Relaxed structures: In0.25Al0.1875Ga0.5625As/Al0.4375Ga0.5625As0.9375Sb0.0625 on GaAs(001)

Each layer is strained to the substrate's lattice, and an alloy is one quasirandom cell.

A superlattice of the two layers (Al17As47Ga24In7Sb), relaxed in r2SCAN:
96
Lattice="7.9917 0 0 0 7.9917 0 0 0 34.7677" pbc="T T T"
Ga 7.974 4.022 0.688
In 7.962 7.978 0.732
Ga 4.021 4.035 0.751
In 4.028 7.961 0.768
As 1.974 4.096 2.102
As 6.028 4.009 2.199
As 1.987 7.888 2.321
As 6.008 0.006 2.43
In 1.97 2.058 3.709
Al 6.023 2.062 3.722
Ga 1.966 5.931 3.721
Al 6.019 5.944 3.722
As 3.993 5.881 5.088
As 4.09 2.108 5.171
As 7.988 5.973 5.198
As 7.901 2.005 5.276
Ga 4.005 4.015 6.641
In 4.007 7.97 6.634
Ga 7.982 4.006 6.653
Ga 7.982 7.97 6.666
As 2 3.997 8.045
As 5.991 4.003 8.06
As 1.915 0.001 8.172
As 6.08 7.984 8.192
Ga 1.982 2.048 9.53
Al 6.009 2.046 9.528
Ga 1.981 5.947 9.524
Ga 6.007 5.943 9.518
As 3.999 2.091 10.924
As 4.006 5.911 10.903
As 7.977 5.89 10.937
As 7.987 2.11 10.958
Ga 4.01 4.016 12.433
In 4.017 7.984 12.449
Ga 7.978 4.014 12.473
In 7.966 7.984 12.454
As 2.008 4.082 13.847
As 5.984 3.998 13.926
As 1.998 7.897 14.029
As 5.988 0.013 14.121
In 2 2.044 15.449
Al 5.988 2.048 15.444
Ga 2.003 5.943 15.435
Al 5.99 5.956 15.423
As 4.002 5.971 16.864
As 7.987 5.964 16.851
As 4.093 2.019 16.968
As 7.889 2.022 16.959
Ga 4.013 4.024 18.348
Al 7.978 4.023 18.334
Al 4.01 7.966 18.305
Al 7.976 7.961 18.287
As 1.993 4 19.732
As 1.991 7.984 19.699
As 5.999 7.964 19.734
As 6.002 4.019 19.768
Al 1.987 1.99 21.126
Al 6.005 1.99 21.134
Ga 1.998 5.996 21.149
Ga 5.994 5.997 21.188
As 3.994 1.993 22.514
As 0.002 1.994 22.563
As 0.009 5.999 22.588
As 3.988 5.997 22.58
Al 0.005 0.006 23.994
Ga 3.993 0.028 23.96
Ga 0.003 3.994 23.992
Ga 3.992 3.967 23.955
As 2.016 0.023 25.39
As 5.977 0.017 25.383
As 2.017 3.972 25.396
As 5.974 3.976 25.39
Al 2.006 1.991 26.845
Ga 5.987 1.992 26.843
Ga 2.081 5.997 26.761
Ga 5.906 5.997 26.764
As 0.006 1.979 28.267
As 3.993 1.983 28.27
As 3.992 6.008 28.268
Sb 7.99 6.005 28.279
Al 3.995 0.004 29.721
Ga 3.994 3.992 29.665
Al 0.003 0.101 29.82
Al 0.003 3.888 29.763
As 2.024 3.963 31.13
As 5.969 3.955 31.111
As 2.028 0.021 31.204
As 5.965 0.029 31.188
Ga 5.989 5.952 32.515
Al 2.033 2.027 32.619
Al 5.959 2.029 32.61
Ga 2.005 5.953 32.56
As 7.969 5.916 33.931
As 7.988 2.088 33.974
As 4.022 5.909 33.958
As 4 2.091 34.054
